Relaxed point defects in PbCa12O13 (I4/m)

Each is one defect in a periodic cell, named by the atoms that it adds and removes. Nearby atoms may have rearranged, and its site needn't be the most stable one. Unless it was free, the lattice is the bulk crystal's, which may come from another functional.

Pb in place of one O atom (Ca36O38Pb4, charge +3, atomic moments summing to 0.7 μB), loosely relaxed in r2SCAN:
78
Lattice="6.1584 -6.1584 -7.2548 -6.1584 -6.1584 -7.2548 6.1584 6.1584 -7.2548" pbc="T T T"
Pb 5.435 -5.683 -20.596
Ca 3.32 -4.278 -16.881
Ca 8.085 -3.285 -16.875
O 3.629 -6.674 -16.846
O 5.664 -3.635 -16.848
O 6.157 -6.148 -14.938
Ca 1.891 -9.477 -14.463
O 1.378 -7.158 -14.458
Ca 3.757 -6.651 -14.513
Ca 0.983 -4.824 -14.497
O 3.371 -4.312 -14.471
Ca 5.724 -3.798 -14.518
O 8.069 -3.313 -14.478
O 5.243 -1.418 -14.466
Ca 7.537 -0.963 -14.489
O 0.524 -2.614 -14.421
Ca 3.056 -2.048 -14.416
O 9.842 -0.403 -14.381
Pb 6.1 -6.145 -12.214
Ca 1.416 -7.07 -12.059
O 3.677 -6.657 -12.057
Ca -1.364 -5.152 -12.122
O 0.981 -4.746 -12.067
O 5.64 -3.696 -12.07
Ca 7.997 -3.338 -12.095
O -1.876 -2.746 -12.05
Ca 0.517 -2.53 -12.056
O 2.78 -1.86 -12.071
Ca 2.534 0.519 -12.054
Ca 7.08 1.364 -12.111
O 1.826 -9.515 -12.041
O -0.991 -7.438 -12.034
Ca 3.326 -4.286 -12.046
Ca 5.185 -1.412 -12.04
O 7.449 -1.001 -12.049
O 4.749 0.969 -12.042
O 9.492 1.896 -12.047
Ca -0.513 -9.537 -11.83
Ca 9.56 -0.605 -11.822
O 5.996 -6.053 -10.024
Ca -3.569 -5.562 -9.864
Ca 6.625 3.527 -9.855
Pb 0.048 -0.006 -9.843
O -3.325 -8.047 -9.659
Ca 3.75 -6.623 -9.658
O -1.371 -5.152 -9.661
Ca 5.638 -3.766 -9.66
O 0.491 -2.442 -9.656
Ca 2.837 -1.891 -9.653
O 2.455 0.506 -9.659
O 7.123 1.344 -9.675
Ca -0.95 -7.477 -9.578
O 1.421 -7.106 -9.632
Ca 0.961 -4.757 -9.65
O 3.305 -4.251 -9.636
O 8.029 -3.357 -9.64
Ca -1.882 -2.824 -9.613
O 5.162 -1.436 -9.609
Ca 7.469 -1.008 -9.568
Ca 4.751 0.932 -9.626
O 4.294 3.344 -9.635
Pb -5.355 -6.691 -8.047
Ca 3.15 -4.147 -7.271
Ca 0.444 -2.351 -7.26
Ca 2.393 0.496 -7.262
O -3.562 -5.62 -7.157
Ca -1.353 -5.17 -7.224
O 0.937 -4.732 -7.24
O -1.899 -2.814 -7.214
O 2.79 -1.85 -7.225
Ca 5.155 -1.372 -7.211
O 4.748 0.96 -7.245
Ca 4.281 3.308 -7.22
O 5.571 -3.721 -7.119
O 0.482 -2.513 -4.854
O 2.505 0.538 -4.859
Ca -1.919 -2.833 -4.829
Ca 2.799 -1.858 -4.827

Pb in place of one O atom (Ca36O38Pb4, charge +1, atomic moments summing to 1.9 μB), loosely relaxed in r2SCAN:
78
Lattice="6.1584 -6.1584 -7.2548 -6.1584 -6.1584 -7.2548 6.1584 6.1584 -7.2548" pbc="T T T"
O 3.614 -6.663 -16.919
Ca 3.329 -4.279 -16.945
O 5.665 -3.635 -16.9
Ca 8.07 -3.301 -16.924
Ca 0.99 -4.807 -14.553
Ca 1.911 -9.459 -14.516
O 1.401 -7.135 -14.513
Ca 3.734 -6.654 -14.514
O 3.348 -4.284 -14.508
Ca 5.657 -3.711 -14.481
O 8.03 -3.342 -14.503
O 0.525 -2.535 -14.528
Ca 2.829 -1.899 -14.506
O 5.173 -1.396 -14.513
Ca 7.507 -0.985 -14.546
O 9.772 -0.504 -14.522
O 6.155 -6.158 -14.425
Ca -0.532 -9.625 -12.093
O 1.906 -9.483 -12.093
O -0.991 -7.488 -12.093
Ca 1.416 -7.122 -12.093
O 3.671 -6.673 -12.093
Ca -1.399 -5.207 -12.093
O 1.006 -4.871 -12.093
Ca 3.369 -4.306 -12.093
O 5.645 -3.662 -12.093
Ca 8.021 -3.36 -12.093
O -1.928 -2.859 -12.093
Ca 0.594 -2.747 -12.093
O 2.833 -1.925 -12.093
Ca 5.177 -1.4 -12.093
O 7.428 -1 -12.093
Ca 9.539 -0.546 -12.093
Pb -0.086 -0.092 -12.093
Ca 2.669 0.563 -12.093
O 4.817 1 -12.093
Ca 7.09 1.414 -12.093
O 9.464 1.913 -12.093
O 6.154 -6.157 -9.759
O -3.34 -8.032 -9.68
O 1.401 -7.135 -9.672
Ca 3.733 -6.654 -9.671
Ca -3.7 -5.648 -9.711
O -1.388 -5.185 -9.679
O 3.348 -4.284 -9.678
Ca 5.657 -3.711 -9.704
O 8.03 -3.342 -9.683
Ca -1.865 -2.801 -9.703
O 0.525 -2.535 -9.657
Ca 2.829 -1.899 -9.679
O 5.173 -1.396 -9.672
O 7.128 1.401 -9.681
O 4.287 3.348 -9.675
Ca 6.66 3.727 -9.678
Ca -0.985 -7.522 -9.645
Ca 0.99 -4.807 -9.633
Ca 7.507 -0.984 -9.639
O 2.523 0.524 -9.642
Ca 4.793 0.991 -9.637
Pb 0.078 0.078 -9.378
O -3.636 -5.635 -7.289
Ca -1.365 -5.168 -7.293
O 5.665 -3.635 -7.286
O -1.871 -2.81 -7.256
Ca 0.501 -2.432 -7.252
O 2.818 -1.873 -7.25
Ca 5.174 -1.363 -7.286
O 4.771 0.974 -7.251
O 0.969 -4.758 -7.25
Ca 3.329 -4.279 -7.241
Ca 2.459 0.51 -7.219
Ca 4.294 3.358 -7.227
Ca -1.869 -2.802 -4.838
O 0.5 -2.492 -4.838
Ca 2.805 -1.881 -4.838
Pb 0.001 -0.014 -4.838
O 2.507 0.504 -4.838
Pb 0.077 0.078 -0.296

Pb in place of one O atom (Ca36O38Pb4, charge -1, atomic moments summing to 0.7 μB), loosely relaxed in r2SCAN:
78
Lattice="6.1584 -6.1584 -7.2548 -6.1584 -6.1584 -7.2548 6.1584 6.1584 -7.2548" pbc="T T T"
Pb 6.146 -6.154 -19.369
Ca 3.335 -4.275 -16.963
Ca 8.03 -3.334 -16.958
O 3.554 -6.683 -16.875
O 5.627 -3.557 -16.875
Pb 6.154 -6.155 -16.717
O 0.52 -2.589 -14.576
O 9.715 -0.524 -14.575
Ca 1.873 -9.493 -14.494
O 1.385 -7.137 -14.512
Ca 3.723 -6.661 -14.511
Ca 0.991 -4.81 -14.549
O 3.342 -4.29 -14.518
Ca 5.647 -3.724 -14.511
O 8.016 -3.344 -14.517
Ca 2.815 -1.878 -14.492
O 5.166 -1.387 -14.511
Ca 7.497 -0.994 -14.546
O 6.153 -6.154 -14.44
Ca -0.566 -9.623 -12.096
O 1.98 -9.389 -12.098
O -1.013 -7.447 -12.1
Ca 1.401 -7.121 -12.099
O 3.66 -6.657 -12.098
Pb 6.151 -6.154 -12.099
Ca -1.414 -5.185 -12.099
O 1 -4.86 -12.1
Ca 3.352 -4.291 -12.099
O 5.65 -3.663 -12.099
Ca 8.012 -3.355 -12.099
O -1.997 -2.918 -12.1
Ca 0.559 -2.682 -12.098
O 2.915 -1.984 -12.099
Ca 5.184 -1.4 -12.099
O 7.442 -0.998 -12.099
Ca 9.623 -0.566 -12.097
Ca 2.674 0.573 -12.097
O 4.857 1.007 -12.1
Ca 7.118 1.409 -12.099
O 9.386 1.993 -12.099
O 6.15 -6.153 -9.759
O -3.354 -8.018 -9.68
O 1.385 -7.137 -9.685
Ca 3.724 -6.66 -9.684
Ca -3.736 -5.647 -9.687
O -1.399 -5.169 -9.686
O 3.34 -4.29 -9.68
Ca 5.646 -3.725 -9.686
O 8.016 -3.344 -9.681
Ca -1.885 -2.813 -9.705
Ca 2.814 -1.878 -9.705
O 5.166 -1.388 -9.686
Ca 7.496 -0.994 -9.651
Ca 4.806 1.002 -9.651
O 7.136 1.396 -9.686
O 4.287 3.352 -9.681
Ca 6.658 3.732 -9.685
Ca -1.003 -7.497 -9.649
Ca 0.99 -4.809 -9.65
O 0.519 -2.589 -9.619
O 2.587 0.532 -9.621
Pb 6.158 -6.154 -7.481
O -3.572 -5.626 -7.323
Ca -1.353 -5.155 -7.291
O 0.978 -4.762 -7.257
O 5.628 -3.56 -7.323
O -1.871 -2.805 -7.262
Ca 0.5 -2.427 -7.255
O 2.805 -1.86 -7.262
Ca 5.155 -1.34 -7.293
Ca 2.423 0.512 -7.256
O 4.761 0.988 -7.258
Ca 3.334 -4.275 -7.235
Ca 4.274 3.345 -7.239
Ca -1.869 -2.795 -4.843
O 0.493 -2.486 -4.842
Ca 2.794 -1.86 -4.843
O 2.485 0.507 -4.844

Pb in place of one O atom (Ca36O38Pb4, charge -3, atomic moments summing to 0.6 μB), loosely relaxed in r2SCAN:
78
Lattice="6.1584 -6.1584 -7.2548 -6.1584 -6.1584 -7.2548 6.1584 6.1584 -7.2548" pbc="T T T"
Pb 6.137 -6.099 -19.597
Ca 3.343 -4.284 -16.957
Ca 8.035 -3.318 -16.955
O 3.524 -6.697 -16.908
Pb 6.149 -6.132 -16.901
O 5.623 -3.509 -16.922
Ca 1.805 -9.561 -14.455
O 1.4 -7.164 -14.493
Ca 3.768 -6.673 -14.538
Ca 1.011 -4.873 -14.515
O 3.357 -4.313 -14.522
Ca 5.645 -3.767 -14.548
O 7.999 -3.356 -14.521
O 0.548 -2.773 -14.472
Ca 2.806 -1.839 -14.476
O 5.142 -1.409 -14.512
Ca 7.439 -1.006 -14.539
O 9.532 -0.54 -14.477
Ca -0.578 -9.598 -12.062
O 1.984 -9.368 -12.065
O -1.016 -7.427 -12.096
Ca 1.416 -7.111 -12.079
O 3.655 -6.653 -12.096
Pb 6.142 -6.138 -12.139
Ca -1.423 -5.175 -12.091
O 1.006 -4.851 -12.07
Ca 3.361 -4.293 -12.089
O 5.642 -3.646 -12.145
Ca 7.992 -3.369 -12.082
O -2.01 -2.92 -12.074
Ca 0.553 -2.649 -12.068
O 2.914 -1.984 -12.07
Ca 5.177 -1.399 -12.099
O 7.429 -1.011 -12.069
Ca 9.629 -0.593 -12.085
Ca 2.67 0.58 -12.088
O 4.871 1.012 -12.076
Ca 7.133 1.4 -12.108
O 9.384 2.017 -12.065
O 6.102 -5.857 -9.935
O -3.341 -8.036 -9.698
O 1.379 -7.128 -9.681
O -1.392 -5.159 -9.684
O 3.319 -4.268 -9.663
Ca 5.63 -3.691 -9.653
O 8.03 -3.319 -9.662
Ca -1.895 -2.821 -9.682
Ca 2.811 -1.871 -9.687
O 5.155 -1.358 -9.685
O 2.611 0.547 -9.651
O 7.146 1.387 -9.676
O 4.283 3.337 -9.697
Ca 6.678 3.668 -9.694
Ca -1.021 -7.471 -9.645
Ca 3.773 -6.637 -9.623
Ca -3.793 -5.639 -9.622
Ca 1.007 -4.802 -9.633
O 0.52 -2.591 -9.645
Ca 7.49 -1.004 -9.634
Ca 4.809 0.999 -9.642
Pb 6.247 5.717 -7.685
Ca -1.302 -5.122 -7.281
O 5.607 -3.494 -7.326
O -1.834 -2.781 -7.257
Ca 0.516 -2.381 -7.272
O 2.806 -1.841 -7.255
Ca 5.141 -1.332 -7.274
Ca 2.383 0.511 -7.281
O 4.738 0.982 -7.254
O -3.409 -5.533 -7.229
O 0.996 -4.728 -7.246
Ca 3.41 -4.347 -7.195
O 0.014 -0.011 -7.208
Ca 4.262 3.363 -7.223
Ca -1.865 -2.787 -4.847
O 0.499 -2.512 -4.82
Ca 2.781 -1.843 -4.844
O 2.489 0.516 -4.839

Pb in place of one Ca atom (Ca35O39Pb4, charge +2), loosely relaxed in r2SCAN:
78
Lattice="6.1584 -6.1584 -7.2548 -6.1584 -6.1584 -7.2548 6.1584 6.1584 -7.2548" pbc="T T T"
O 6.134 -6.166 -19.603
O 3.675 -6.646 -16.923
Ca 3.306 -4.248 -16.927
O 5.671 -3.695 -16.927
Ca 8.068 -3.31 -16.93
Ca 1.897 -9.452 -14.511
O 1.389 -7.12 -14.512
Ca 3.74 -6.609 -14.512
Ca 0.957 -4.763 -14.511
O 3.31 -4.247 -14.512
Ca 5.689 -3.775 -14.512
O 8.069 -3.32 -14.511
O 0.446 -2.289 -14.513
Ca 2.863 -1.91 -14.511
O 5.244 -1.495 -14.512
Ca 7.564 -0.986 -14.512
O 10.044 -0.457 -14.513
Pb 12.281 -0.01 -14.516
Ca -0.479 -9.923 -12.078
O 1.893 -9.505 -12.102
O -0.948 -7.605 -12.113
Ca 1.392 -7.121 -12.099
O 3.676 -6.645 -12.102
Ca -1.39 -5.201 -12.12
O 0.962 -4.723 -12.119
Ca 3.306 -4.247 -12.097
O 5.671 -3.696 -12.099
Ca 8.068 -3.309 -12.092
O -1.881 -2.81 -12.1
Ca 0.479 -2.402 -12.074
O 2.825 -1.868 -12.1
Ca 5.208 -1.406 -12.077
O 7.586 -0.952 -12.114
Ca 9.908 -0.483 -12.062
Ca 2.394 0.481 -12.067
Ca 7.125 1.39 -12.066
O 9.496 1.879 -12.096
O 4.748 0.949 -11.99
O -1.409 -5.21 -9.781
O -3.333 -8.026 -9.668
Ca -0.951 -7.564 -9.691
O 1.428 -7.111 -9.655
Ca 3.749 -6.641 -9.708
Ca -3.762 -5.677 -9.705
Ca 0.967 -4.769 -9.704
O 3.338 -4.28 -9.673
Ca 5.679 -3.763 -9.694
O 8.051 -3.347 -9.665
Ca -1.9 -2.842 -9.686
O 0.497 -2.488 -9.658
Ca 2.857 -1.909 -9.671
O 5.21 -1.445 -9.654
Ca 7.549 -0.964 -9.671
Pb -0.002 -0.002 -9.68
O 2.473 0.493 -9.66
O 4.278 3.349 -9.669
Ca 6.638 3.755 -9.696
Ca 4.768 0.959 -9.649
O 7.12 1.435 -9.65
O 6.135 -6.166 -9.43
O -4.041 -5.738 -7.258
Pb -1.391 -5.192 -7.258
O 0.982 -4.765 -7.258
Ca 3.297 -4.245 -7.257
O 5.682 -3.873 -7.259
O -1.9 -2.718 -7.257
Ca 0.483 -2.389 -7.258
O 2.843 -1.898 -7.256
Ca 5.201 -1.404 -7.257
O 0.008 0.003 -7.261
Ca 2.412 0.48 -7.258
O 4.764 0.951 -7.257
Ca 4.252 3.283 -7.257
O 0.497 -2.487 -4.857
O 2.472 0.493 -4.857
Ca -1.899 -2.841 -4.828
Ca 2.857 -1.908 -4.841
Pb -0.002 -0.002 -4.846

One Pb vacancy (Ca96O104Pb7, charge -2), relaxed in r2SCAN:
207
Lattice="12.3167 0 -9.6731 0 -12.3167 -9.6731 0 12.3167 -9.6731" pbc="T T T"
Ca 9.989 -0.469 -26.696
Ca 11.848 2.328 -26.696
Ca 10.429 -2.835 -24.208
Ca 7.555 -0.958 -24.201
O 9.815 -0.503 -24.196
Ca 9.482 1.888 -24.208
O 11.814 2.501 -24.196
Ca 11.359 4.762 -24.201
O 11.352 -7.553 -21.767
Ca 10.929 -5.191 -21.769
Ca 8.054 -3.298 -21.769
O 10.429 -2.815 -21.771
Ca 5.182 -1.379 -21.753
O 7.574 -0.958 -21.768
Ca 9.932 -0.478 -21.779
O 4.764 0.964 -21.767
Ca 7.126 1.388 -21.77
O 9.502 1.887 -21.771
Ca 11.839 2.384 -21.779
Ca 9.019 4.262 -21.769
O 11.358 4.742 -21.768
Ca 10.938 7.135 -21.753
O 11.794 -9.732 -19.346
O 8.968 -8.028 -19.346
Ca 11.351 -7.538 -19.346
Ca 8.552 -5.671 -19.346
O 10.898 -5.175 -19.346
Ca 5.656 -3.747 -19.346
O 8.042 -3.335 -19.346
Ca 10.42 -2.845 -19.346
Ca 2.761 -1.833 -19.346
O 5.21 -1.415 -19.346
Ca 7.548 -0.96 -19.346
O 9.814 -0.502 -19.346
O 2.585 0.523 -19.346
Ca 4.779 0.965 -19.346
O 7.142 1.419 -19.346
Ca 9.472 1.897 -19.346
O 11.815 2.502 -19.346
O 4.289 3.349 -19.346
Ca 6.646 3.765 -19.346
O 8.982 4.274 -19.346
Ca 11.357 4.769 -19.346
Ca 8.57 6.66 -19.346
O 10.902 7.107 -19.346
Ca 10.484 9.555 -19.346
Ca 0.468 -2.328 -17.023
Ca 2.328 0.468 -17.023
O 9.495 -10.429 -16.934
O 6.661 -8.66 -16.925
Ca 9.026 -8.067 -16.941
O 11.352 -7.553 -16.925
O 3.662 -6.668 -16.927
Pb 6.158 -6.158 -16.93
O 8.655 -5.649 -16.927
Ca 10.929 -5.191 -16.923
Ca 3.291 -4.25 -16.942
O 5.655 -3.657 -16.925
Ca 8.054 -3.298 -16.923
O 10.429 -2.815 -16.921
O 2.822 -1.888 -16.934
Ca 5.182 -1.379 -16.939
O 7.574 -0.958 -16.924
Ca 9.932 -0.478 -16.913
O 0 0 -16.912
O 4.764 0.964 -16.925
Ca 7.126 1.388 -16.923
O 9.502 1.888 -16.921
Ca 11.839 2.385 -16.913
O 1.888 2.822 -16.934
Ca 4.25 3.291 -16.942
O 6.668 3.662 -16.927
Ca 9.019 4.262 -16.924
O 11.359 4.742 -16.924
O 3.657 5.655 -16.925
Pb 6.158 6.158 -16.93
O 8.66 6.662 -16.925
Ca 10.938 7.135 -16.939
O 5.649 8.655 -16.927
Ca 8.066 9.026 -16.941
O 10.429 9.495 -16.934
Pb 0 0 -14.572
O 7.123 -10.902 -14.513
O 4.273 -8.977 -14.506
Ca 6.643 -8.56 -14.511
O 8.977 -8.044 -14.513
O 1.414 -7.123 -14.506
Ca 3.757 -6.644 -14.508
O 6.158 -6.158 -14.51
Ca 8.559 -5.673 -14.508
O 10.902 -5.194 -14.506
Ca 0.958 -4.762 -14.528
O 3.339 -4.273 -14.513
Ca 5.673 -3.757 -14.511
O 8.043 -3.34 -14.506
Ca 10.429 -2.835 -14.484
O 0.502 -2.502 -14.523
Ca 2.835 -1.888 -14.535
O 5.193 -1.415 -14.513
Ca 7.555 -0.958 -14.491
O 9.815 -0.503 -14.496
O 2.502 0.502 -14.523
Ca 4.762 0.958 -14.528
O 7.123 1.414 -14.506
Ca 9.482 1.888 -14.484
O 11.814 2.501 -14.496
Ca 1.888 2.835 -14.535
O 4.273 3.339 -14.513
Ca 6.643 3.757 -14.508
O 8.977 4.273 -14.506
Ca 11.359 4.762 -14.491
O 1.414 5.194 -14.513
Ca 3.757 5.673 -14.511
O 6.158 6.158 -14.51
Ca 8.559 6.643 -14.511
O 10.902 7.123 -14.513
O 3.339 8.044 -14.506
Ca 5.673 8.559 -14.508
O 8.043 8.977 -14.513
O 5.193 10.902 -14.506
O 1.888 -9.495 -12.085
Ca 4.25 -9.026 -12.078
O 6.668 -8.655 -12.092
Ca 1.379 -7.135 -12.08
O 3.657 -6.662 -12.094
Pb 6.158 -6.159 -12.089
O 8.66 -5.655 -12.094
O 0.958 -4.743 -12.095
Ca 3.298 -4.262 -12.096
O 5.649 -3.662 -12.092
Ca 8.067 -3.291 -12.077
O 10.429 -2.822 -12.085
Ca 0.478 -2.385 -12.106
O 2.814 -1.888 -12.098
Ca 5.191 -1.388 -12.096
O 7.553 -0.965 -12.094
O 0 0 -12.079
Ca 2.384 0.478 -12.106
O 4.743 0.958 -12.095
Ca 7.135 1.379 -12.08
O 9.495 1.888 -12.085
O 1.887 2.815 -12.098
Ca 4.262 3.298 -12.096
O 6.661 3.657 -12.094
Ca 9.026 4.25 -12.078
Ca 1.388 5.191 -12.097
O 3.662 5.649 -12.092
Pb 6.158 6.158 -12.089
O 8.655 6.668 -12.092
O 0.965 7.553 -12.094
Ca 3.291 8.067 -12.078
O 5.655 8.66 -12.094
O 2.822 10.429 -12.085
Ca 9.989 -0.469 -11.996
Ca 11.848 2.328 -11.996
Ca 1.832 -9.555 -9.673
O 1.415 -7.107 -9.673
Ca 3.747 -6.66 -9.673
O 6.158 -6.158 -9.673
Ca 0.959 -4.769 -9.673
O 3.335 -4.274 -9.673
Ca 5.671 -3.765 -9.673
O 8.028 -3.349 -9.673
O 0.502 -2.502 -9.673
Ca 2.845 -1.898 -9.673
O 5.174 -1.419 -9.673
Ca 7.537 -0.965 -9.673
O 9.731 -0.523 -9.673
Pb 0 0 -9.673
O 2.502 0.502 -9.673
Ca 4.769 0.959 -9.673
O 7.107 1.415 -9.673
Ca 9.555 1.832 -9.673
Ca 1.897 2.845 -9.673
O 4.274 3.335 -9.673
Ca 6.66 3.747 -9.673
O 1.418 5.174 -9.673
Ca 3.765 5.671 -9.673
O 6.158 6.158 -9.673
Ca 0.965 7.538 -9.673
O 3.349 8.028 -9.673
O 0.523 9.732 -9.673
Ca 1.379 -7.135 -7.266
O 0.958 -4.743 -7.251
Ca 3.298 -4.262 -7.25
O 7.553 -0.965 -7.252
O 0 0 -7.267
O 4.743 0.958 -7.251
Ca 7.135 1.379 -7.266
Ca 4.262 3.298 -7.251
O 0.965 7.553 -7.252
Ca 0.478 -2.385 -7.24
O 2.814 -1.888 -7.248
Ca 5.191 -1.388 -7.25
Ca 2.384 0.478 -7.24
O 1.887 2.815 -7.248
Ca 1.388 5.191 -7.25
Ca 0.958 -4.762 -4.818
O 0.502 -2.502 -4.823
Ca 2.835 -1.888 -4.811
Pb 0 0 -4.774
O 2.502 0.502 -4.823
Ca 4.762 0.958 -4.818
Ca 1.888 2.835 -4.811
O 0 0 -2.434
Ca 0.468 -2.328 -2.323
Ca 2.328 0.468 -2.323
